Relaxed structures: F-43m ZnSe(110) on P4/nmm ThOTe(001)

3 cells of ZnSe(110) on 4 of ThOTe(001), with [001] along [110]; the film is strained by +3.5% and −2.4% in the plane and −0.8% along its normal. The learned potential PET-MAD placed the film on the substrate, for up to three pairs of terminations. DFT then relaxed up to 6 Å on each side of the interface, with the rest of the substrate held and the rest of the film rigid, and the same atoms of each slab alone.

The interface (24 O, 30 Se, 24 Te, 24 Th and 30 Zn atoms), relaxed in r2SCAN+rVV10:
132
Lattice="4.1307 4.1307 0 -8.2614 8.2614 0 0 0 56" pbc="T T F"
Te -2.068 4.131 6.895
Te 2.063 4.131 6.895
Te -6.199 8.262 6.895
Te -2.068 8.262 6.895
Th -0.004 2.065 8.446
Th -4.135 6.196 8.446
Th -0.004 6.196 8.446
Th -4.134 10.326 8.446
O -2.066 2.066 9.688
O 2.065 2.066 9.688
O -4.131 4.13 9.687
O 0 4.13 9.687
O 4.131 4.13 9.687
O -6.197 6.196 9.688
O -2.066 6.196 9.688
O -4.131 8.261 9.687
Th -2.068 4.132 10.956
Th 2.063 4.132 10.956
Th -6.199 8.262 10.956
Th -2.068 8.262 10.956
Te 0 2.065 12.423
Te -4.131 6.196 12.423
Te 0 6.196 12.423
Te -4.131 10.327 12.423
Te -2.065 4.131 14.551
Te 2.065 4.131 14.551
Te -6.196 8.261 14.551
Te -2.065 8.261 14.551
Th 0 2.065 16.04
Th -4.131 6.196 16.04
Th 0 6.196 16.04
Th -4.131 10.327 16.04
O 0 0 17.32
O -2.065 2.065 17.32
O 2.065 2.065 17.32
O -4.131 4.131 17.32
O 0 4.131 17.32
O -6.196 6.196 17.32
O -2.065 6.196 17.32
O -4.131 8.261 17.32
Th -2.065 4.131 18.601
Th 2.065 4.131 18.601
Th -6.196 8.261 18.601
Th -2.065 8.261 18.601
Te 0 2.065 20.09
Te -4.131 6.196 20.09
Te 0 6.196 20.09
Te -4.131 10.327 20.09
Te -2.065 4.131 22.218
Te 2.065 4.131 22.218
Te -6.196 8.261 22.218
Te -2.065 8.261 22.218
Th 0.001 2.066 23.683
Th -4.132 6.195 23.68
Th 0.001 6.198 23.702
Th -4.13 10.328 23.703
O -4.128 4.138 24.949
O -6.188 6.199 24.95
O 0 0.014 24.97
O -2.051 2.064 24.97
O 2.056 2.069 24.974
O 0.004 4.121 24.974
O -2.072 6.193 24.959
O -4.133 8.255 24.959
Th -2.066 4.135 26.226
Th 2.067 4.133 26.238
Th -6.193 8.261 26.227
Th -2.066 8.262 26.226
Te -4.146 6.18 27.817
Te -0.004 6.225 27.762
Te -4.102 10.323 27.763
Te -0.002 2.064 27.869
Se -2.666 7.665 31.02
Se 0.052 4.848 31.093
Se -5.485 10.383 31.094
Zn 0.545 2.616 31.678
Zn -2.164 5.441 31.661
Zn -4.89 8.168 31.663
Zn 0.976 5.812 33.106
Zn -1.753 8.581 33.071
Zn -4.522 11.31 33.107
Se -0.738 1.334 33.214
Se -3.463 4.117 33.173
Se -6.217 6.871 33.174
Se -0.021 4.817 35.139
Se -2.759 7.577 35.113
Se -5.52 10.316 35.139
Zn 0.318 2.394 35.167
Zn -2.444 5.15 35.162
Zn -5.186 7.892 35.162
Se -0.714 1.363 37.12
Se -3.467 4.117 37.12
Zn 0.996 5.827 37.119
Se -6.221 6.87 37.12
Zn -1.758 8.581 37.119
Zn -4.511 11.334 37.119
Zn 0.308 2.385 39.098
Se -0.025 4.805 39.099
Zn -2.446 5.138 39.098
Se -2.779 7.559 39.099
Zn -5.2 7.892 39.098
Se -5.533 10.313 39.099
Se -0.714 1.363 41.078
Se -3.467 4.117 41.078
Zn 0.996 5.827 41.077
Se -6.221 6.87 41.078
Zn -1.758 8.581 41.077
Zn -4.511 11.334 41.077
Zn 0.308 2.385 43.056
Se -0.025 4.805 43.057
Zn -2.446 5.138 43.056
Se -2.779 7.559 43.057
Zn -5.2 7.892 43.056
Se -5.533 10.313 43.057
Zn 1.008 5.832 45.006
Zn -1.745 8.585 45.006
Zn -4.499 11.339 45.006
Se -0.697 1.373 45.05
Se -3.451 4.127 45.05
Se -6.205 6.88 45.05
Se -0.023 4.798 46.99
Se -2.776 7.552 46.99
Se -5.53 10.306 46.99
Zn 0.305 2.372 47.093
Zn -2.448 5.126 47.093
Zn -5.202 7.88 47.093
Zn 1.296 6.113 48.482
Zn -1.458 8.867 48.482
Zn -4.212 11.621 48.482
Se -0.627 1.435 49.129
Se -3.381 4.189 49.129
Se -6.135 6.943 49.129

The strained slab of F-43m ZnSe(110) alone (30 Se and 30 Zn atoms), relaxed in r2SCAN+rVV10:
60
Lattice="4.1307 4.1307 0 -8.2614 8.2614 0 0 0 32" pbc="T T F"
Se 0.062 4.885 6.958
Se -2.693 7.638 6.958
Se -5.446 10.393 6.959
Zn 0.609 2.68 7.606
Zn -2.144 5.433 7.606
Zn -4.899 8.187 7.606
Zn 0.994 5.823 8.995
Zn -1.76 8.576 8.995
Zn -4.513 11.329 8.996
Se -0.711 1.363 9.098
Se -3.465 4.117 9.098
Se -6.219 6.87 9.098
Se -0.01 4.822 11.038
Se -2.763 7.577 11.037
Se -5.516 10.329 11.037
Zn 0.319 2.396 11.082
Zn -2.435 5.151 11.082
Zn -5.189 7.903 11.082
Se -0.716 1.368 13.032
Se -3.47 4.121 13.032
Zn 0.994 5.832 13.032
Se -6.224 6.875 13.032
Zn -1.76 8.585 13.032
Zn -4.514 11.339 13.032
Zn 0.305 2.389 15.011
Se -0.028 4.81 15.011
Zn -2.448 5.143 15.011
Se -2.781 7.564 15.011
Zn -5.202 7.897 15.011
Se -5.535 10.318 15.011
Se -0.716 1.368 16.99
Se -3.47 4.121 16.99
Zn 0.994 5.832 16.99
Se -6.224 6.875 16.99
Zn -1.76 8.585 16.99
Zn -4.514 11.339 16.99
Zn 0.305 2.389 18.969
Se -0.028 4.81 18.969
Zn -2.448 5.143 18.969
Se -2.781 7.564 18.969
Zn -5.202 7.897 18.969
Se -5.535 10.318 18.969
Zn 1.006 5.836 20.919
Zn -1.748 8.59 20.919
Zn -4.502 11.344 20.919
Se -0.699 1.378 20.963
Se -3.453 4.131 20.963
Se -6.207 6.885 20.963
Se -0.025 4.803 22.903
Se -2.779 7.557 22.903
Se -5.533 10.31 22.903
Zn 0.303 2.377 23.005
Zn -2.451 5.131 23.005
Zn -5.205 7.885 23.005
Zn 1.293 6.118 24.395
Zn -1.46 8.872 24.395
Zn -4.214 11.626 24.395
Se -0.63 1.44 25.042
Se -3.384 4.194 25.042
Se -6.138 6.948 25.042
